Relaxed structures: amorphous Fe81B14Al5

A learned potential made each cell by melting and quenching, and DFT then relaxed it at 0 K.

A cell of the glass, with its volume free (Al5B15Fe84), relaxed in r2SCAN:
104
Lattice="10.4783 0 0 0 10.4783 0 0 0 10.4783" pbc="T T T"
Fe 4.811 2.139 0.217
Fe 2.933 4.085 0.362
Fe 0.182 9.46 0.401
Fe 4.145 10.013 0.486
Al 9.915 1.471 0.686
B 6.555 3.263 0.697
Fe 8.974 5.45 0.948
Fe 2.711 8.174 0.889
Fe 0.446 7.181 0.955
Fe 7.332 1.415 1.106
B 2.323 6.061 1.24
B 2.03 10.173 1.176
Fe 2.685 1.658 1.313
Fe 6.469 9.47 1.324
B 8.184 3.39 1.443
Fe 8.483 7.805 1.371
Fe 0.698 4.921 1.491
Fe 4.338 6.079 1.507
Fe 6.719 5.121 1.566
B 4.607 8.46 1.871
Fe 8.857 10.097 1.962
Fe 4.715 3.481 2.163
Fe 0.794 2.86 2.283
Fe 6.24 7.294 2.443
Fe 4.807 0.926 2.562
Fe 0.717 0.492 2.651
Fe 2.834 4.685 2.832
Fe 8.994 1.83 2.86
Fe 2.904 9.54 2.913
Fe 6.846 3.065 3.04
Fe 9.201 4.099 3.144
Fe 1.767 6.897 3.062
Fe 0.067 8.692 3.104
Fe 9.783 6.417 3.174
Fe 6.989 0.412 3.434
Fe 4.041 7.233 3.549
Fe 7.56 5.779 3.732
Fe 7.928 8.482 3.695
Fe 2.601 2.15 3.809
Fe 5.34 9.19 3.914
Fe 5.23 5.179 4.049
Fe 0.886 4.694 4.124
Fe 9.249 0.026 4.394
Fe 0.13 2.285 4.636
Fe 5.229 2.435 4.588
B 6.239 7.25 4.594
B 3.624 3.76 4.659
Fe 3.558 0.245 4.832
Fe 1.096 10.125 4.913
Fe 7.904 1.812 5.138
B 5.743 0.467 5.181
Fe 2.853 5.707 5.161
Fe 0.618 7.086 5.175
Fe 2.725 8.421 5.251
Al 7.038 4.058 5.535
Fe 9.563 4.662 5.603
Fe 8.571 6.869 5.554
B 1.86 1.315 5.808
Fe 6.837 9.015 5.848
Fe 1.858 3.453 5.936
Fe 4.62 7.324 6.005
Fe 9.498 8.975 6.073
B 1.025 5.36 6.332
Fe 4.653 4.416 6.395
Fe 3.736 1.939 6.463
Fe 10.34 1.038 6.589
Fe 6.598 6.287 6.671
B 1.011 8.56 6.698
Fe 4.754 9.843 6.7
Fe 6.077 1.923 6.898
Fe 2.36 6.907 7.24
Fe 2.322 10.094 7.197
Fe 8.451 2.817 7.264
Al 8.022 0.237 7.407
Fe 10.311 6.95 7.398
B 5.71 8.045 7.593
Fe 0.067 3.794 7.724
Fe 8.584 5.396 7.834
Fe 7.934 8.128 7.883
Fe 1.753 1.894 7.973
Fe 6.555 4.173 8.111
Al 2.454 4.502 8.114
Fe 10.285 9.661 8.229
Fe 4.747 6.101 8.263
Fe 4.423 3.149 8.487
Fe 3.775 8.606 8.69
Fe 4.267 0.729 8.756
Fe 9.7 1.594 8.853
Fe 6.156 9.554 8.915
Fe 1.342 8.095 9.076
Fe 6.848 1.885 9.187
Al 0.295 5.518 9.502
Fe 9.371 7.594 9.616
Fe 2.016 0.164 9.679
B 2.908 2.173 9.733
Fe 7.166 6.185 9.657
Fe 8.616 3.65 9.827
Fe 2.912 6.333 9.763
Fe 8.345 10.043 9.949
Fe 0.954 3.041 9.989
B 7.335 8.25 10.091
Fe 5.28 4.64 10.189
B 5.905 0.458 10.413
Fe 5.294 7.6 10.351

A cell of the glass, with its volume free (Al5B13Fe79), relaxed in r2SCAN:
97
Lattice="10.2908 0 0 0 10.2908 0 0 0 10.2908" pbc="T T T"
Fe 0.206 6.969 0.011
Fe 6.663 8.064 0.001
Fe 4.54 6.382 0.183
Fe 6.762 5.67 0.442
Fe 8.672 0.831 0.564
Fe 2.349 2.755 0.659
Fe 4.635 9.175 0.661
Fe 9.047 4.901 0.775
B 7.042 3.863 1.129
Fe 0.098 9.249 1.136
Fe 2.397 5.636 1.257
Fe 4.353 1.409 1.356
B 0.546 3.763 1.402
Fe 2.373 9.989 1.434
Fe 0.545 1.523 1.518
Fe 4.755 4.143 1.493
Fe 6.891 9.799 1.648
Fe 6.638 2.005 1.742
Al 8.442 7.454 1.721
B 1.449 7.572 1.916
Fe 8.86 2.919 2.021
Fe 3.515 7.665 2.125
Fe 5.909 7.351 2.303
Fe 0.266 5.721 2.464
B 0.725 0.042 2.905
Fe 2.297 3.747 2.932
Fe 4.545 9.79 2.929
Fe 6.781 4.707 2.957
Fe 8.884 0.509 3.189
Fe 2.433 1.256 3.261
Fe 10.258 8.274 3.323
Fe 4.323 5.484 3.359
Fe 4.534 2.6 3.544
Fe 6.277 0.773 3.735
Fe 0.217 2.518 3.823
Fe 7.286 8.849 3.805
Fe 2.207 9.039 3.763
Fe 2.151 6.502 3.908
Fe 9.048 4.582 3.993
Fe 8.52 6.859 4.155
Fe 7.445 2.696 4.369
Fe 4.353 7.923 4.383
B 0.196 6.258 4.535
Fe 6.245 6.483 4.636
B 3.078 4.455 4.791
B 9.078 9.181 4.888
Fe 0.494 0.225 4.956
Fe 0.981 4.35 5.038
Fe 3.645 0.262 5.088
B 9.247 1.7 5.062
Fe 2.36 2.374 5.499
Al 5.319 4.075 5.459
Fe 5.815 9.472 5.63
Fe 5.449 1.658 5.734
Fe 0.395 8.077 5.659
Fe 7.913 0.45 5.785
Fe 3.896 6.045 5.824
Fe 8.896 3.455 6.134
Fe 7.841 7.973 6.12
Fe 9.539 5.852 6.298
Fe 2.965 8.285 6.342
Fe 7.288 5.328 6.424
Fe 1.578 6.17 6.371
Fe 5.455 7.415 6.791
Al 1.95 0.189 7.047
Fe 0.034 1.683 6.953
Fe 2.993 4.15 7.026
Fe 9.617 9.605 7.146
B 6.401 0.821 7.336
Fe 6.887 2.93 7.446
Fe 0.549 4.015 7.515
Fe 4.507 10.118 7.495
Fe 4.463 2.32 7.796
Fe 6.973 9.19 7.937
Fe 5.21 4.964 7.954
Fe 9.099 7.372 8.039
B 8.995 2.927 8.083
Fe 1.047 8.117 8.135
B 0.432 6.016 8.17
Fe 8.369 0.965 8.357
Al 2.992 6.399 8.383
B 2.84 9.035 8.44
Fe 2.026 2.338 8.506
Fe 6.861 6.59 8.464
Fe 8.797 4.952 8.593
Fe 4.689 8.237 8.854
Fe 0.675 0.189 9.369
Fe 3.348 0.521 9.547
Fe 3.493 4.188 9.514
Al 6.111 0.623 9.679
Fe 1.138 4.753 9.74
Fe 8.753 9.026 9.674
Fe 10.19 2.648 9.76
Fe 7.832 2.9 9.83
Fe 5.551 3.178 9.816
B 8.406 6.702 9.914
Fe 2.398 8.072 10.262

A cell of the glass, with its volume free (Al5B15Fe83), relaxed in r2SCAN:
103
Lattice="10.4467 0 0 0 10.4467 0 0 0 10.4467" pbc="T T T"
B 2.949 4.996 0.139
Fe 9.188 9.633 0.18
Fe 2.099 0.948 0.261
Fe 7.91 3.397 0.341
Fe 10.098 7.053 0.278
B 4.314 0.64 0.363
Fe 5.143 4.413 0.418
Fe 3.868 9.04 0.512
Fe 5.826 2.047 0.793
Fe 2.355 7.056 0.945
Fe 3.063 3.028 0.96
Fe 1.123 4.942 1.03
Fe 7.781 7.853 0.992
Fe 6.4 9.998 0.983
Fe 0.156 2.858 1.305
Al 5.428 7.089 1.474
Al 8.402 1.295 1.591
Fe 9.003 5.3 1.614
Fe 0.273 0.336 1.743
B 2.255 9.817 1.838
Fe 3.66 5.349 2.19
Fe 0.57 8.52 2.27
Fe 4.126 0.228 2.42
B 9.299 7.246 2.415
Fe 6.374 4.797 2.614
Fe 4.611 2.885 2.728
Fe 8.421 9.457 2.69
Fe 2.106 1.456 2.825
Fe 6.323 1.152 2.931
B 10.41 4.279 2.883
Fe 0.739 6.246 2.913
Fe 3.266 8.082 2.88
Fe 8.283 3.405 3.111
Fe 5.87 8.977 3.099
Fe 2.062 3.779 3.203
Fe 7.424 7.187 3.504
Fe 10.34 2.253 3.616
Al 5.029 6.604 3.966
Fe 9.053 5.594 4.08
B 1.516 7.784 4.107
Fe 2.27 9.918 4.125
Fe 8.273 1.206 4.241
Fe 10.376 10.283 4.245
Fe 9.75 7.947 4.313
Fe 2.646 5.893 4.422
B 4.259 9.435 4.39
Fe 4.468 4.329 4.512
Fe 3.766 1.765 4.891
Fe 6.335 2.747 4.879
Fe 0.528 4.403 4.958
Fe 5.889 0.258 5.052
B 2.648 3.809 5.282
Al 7.995 9.428 5.251
Fe 1.331 2.156 5.432
Fe 6.903 5.147 5.419
Fe 5.749 8.239 5.545
B 1.044 8.72 5.505
Fe 3.095 7.983 5.569
Fe 8.846 3.285 5.698
Fe 0.662 6.642 5.76
B 9.354 5.386 6.111
Fe 9.773 0.91 6.247
Fe 8.073 7.128 6.241
Fe 1.668 0.008 6.435
Fe 4.592 6.115 6.359
Fe 4.011 10.027 6.466
Fe 7.486 1.243 6.676
B 7.022 3.359 6.823
Fe 4.937 3.749 6.788
Fe 9.901 8.786 6.794
Fe 2.371 5.208 6.902
Fe 5.273 1.456 7.221
Al 2.888 2.285 7.325
Fe 0.192 4.313 7.419
B 6.268 7.464 7.443
Fe 6.626 9.483 7.435
Fe 1.681 8.226 7.666
Fe 8.127 4.978 7.775
Fe 0.521 2.07 7.868
Fe 10.103 6.567 7.938
Fe 4.264 8.062 7.892
Fe 8.669 2.677 8.197
Fe 8.776 10.244 8.244
Fe 5.919 5.721 8.347
Fe 0.637 10.333 8.61
Fe 3.762 4.397 8.771
Fe 8.139 7.583 8.789
Fe 3.039 10.236 8.759
Fe 6.35 3.37 8.855
B 10.162 8.477 8.955
Fe 1.695 6.149 9.178
Fe 5.333 10.362 9.17
Fe 4.218 2.153 9.387
B 2.852 8.021 9.446
Fe 1.595 3.457 9.526
Fe 7.378 1.134 9.6
Fe 5.955 8.018 9.642
B 7.344 9.464 9.581
Fe 9.75 4.653 9.703
Fe 4.187 6.487 9.878
Fe 9.916 1.522 9.998
Fe 7.177 5.718 10.338
Fe 1.287 8.987 10.403

A cell of the glass, with its volume free (Al5B13Fe79), relaxed in r2SCAN:
97
Lattice="10.2709 0 0 0 10.2709 0 0 0 10.2709" pbc="T T T"
Fe 3.781 4.962 0.167
B 5.734 5.441 0.339
Fe 0.124 6.732 0.436
Fe 1.29 4.413 0.588
Fe 6.94 7.286 0.576
B 9.476 4.799 0.678
Fe 6.753 1.565 0.794
Fe 3.104 2.688 0.813
Fe 3.498 9.286 0.827
Fe 7.275 4.277 0.883
Al 9.67 0.83 1.24
Fe 2.603 6.732 1.265
Fe 1.186 8.738 1.485
Fe 6.083 9.359 1.484
Fe 8.808 8.664 1.645
Fe 1.919 0.845 1.678
Fe 5.225 3.331 1.89
Fe 8.504 6.02 2.129
Fe 9.586 3.471 2.23
Fe 5.353 5.976 2.199
B 1.475 3.146 2.29
Fe 4.64 0.788 2.368
B 7.472 2.736 2.376
Fe 3.048 4.562 2.513
Fe 0.754 5.508 2.648
Fe 4.242 8.284 2.728
Fe 7.658 0.469 2.941
Fe 6.937 7.824 3.144
B 3.524 6.402 3.159
Fe 0.017 9.753 3.321
Fe 7.132 4.547 3.369
Fe 3.147 2.369 3.462
Fe 0.538 1.735 3.552
Fe 9.758 7.44 3.582
Fe 2.704 10.082 3.676
Fe 1.97 7.74 3.8
Fe 6.062 2.159 3.933
Fe 8.552 2.481 4.19
Fe 5.713 9.723 4.21
Al 4.913 4.312 4.343
Fe 1.216 3.807 4.438
Fe 5.046 6.936 4.489
Al 9.305 4.938 4.565
Fe 8.358 9.131 4.715
B 0.911 6.181 4.774
Fe 2.838 5.614 4.893
Fe 7.565 6.562 5.014
Al 4.225 1.075 5.399
Fe 9.565 0.782 5.492
Fe 3.744 8.677 5.451
Fe 0.914 9.298 5.537
Fe 1.772 1.348 5.612
Fe 7.231 3.856 5.698
Fe 3.152 3.348 5.798
Al 7.089 1.011 5.99
Fe 9.828 7.294 5.976
Fe 6.489 8.455 6.109
B 3.888 6.539 6.236
Fe 9.61 3.071 6.387
Fe 5.755 5.671 6.418
Fe 0.744 5.199 6.631
Fe 2.017 7.254 6.744
Fe 5.342 2.94 6.893
Fe 8.446 5.531 7.089
Fe 8.997 9.238 7.201
Fe 2.669 9.74 7.264
Fe 5.074 10.062 7.285
Fe 1.519 3.201 7.593
B 0.791 8.812 7.644
Fe 0.627 0.781 7.663
Fe 3.703 4.78 7.661
Fe 4.468 7.647 7.73
B 7.098 9.807 7.888
Fe 3.46 1.801 8.044
Fe 8.61 1.079 8.134
Fe 7.6 3.479 8.166
Fe 7.247 7.599 8.197
Fe 10.071 7.071 8.346
B 9.886 2.599 8.358
Fe 6.333 1.41 8.601
Fe 6.028 5.459 8.677
Fe 10.065 4.547 8.843
Fe 1.953 5.79 8.968
B 3.804 9.359 8.971
B 2.706 3.656 9.234
Fe 2.117 8.074 9.262
Fe 5.759 9.272 9.428
Fe 5.167 3.291 9.52
Fe 2.055 0.178 9.571
Fe 8.268 5.796 9.611
Fe 10.226 9.284 9.606
B 8.723 7.87 9.832
Fe 1.012 2.243 9.884
Fe 7.917 9.895 9.986
Fe 4.573 7.255 10.071
Fe 4.453 0.952 10.169
Fe 8.826 2.82 10.194
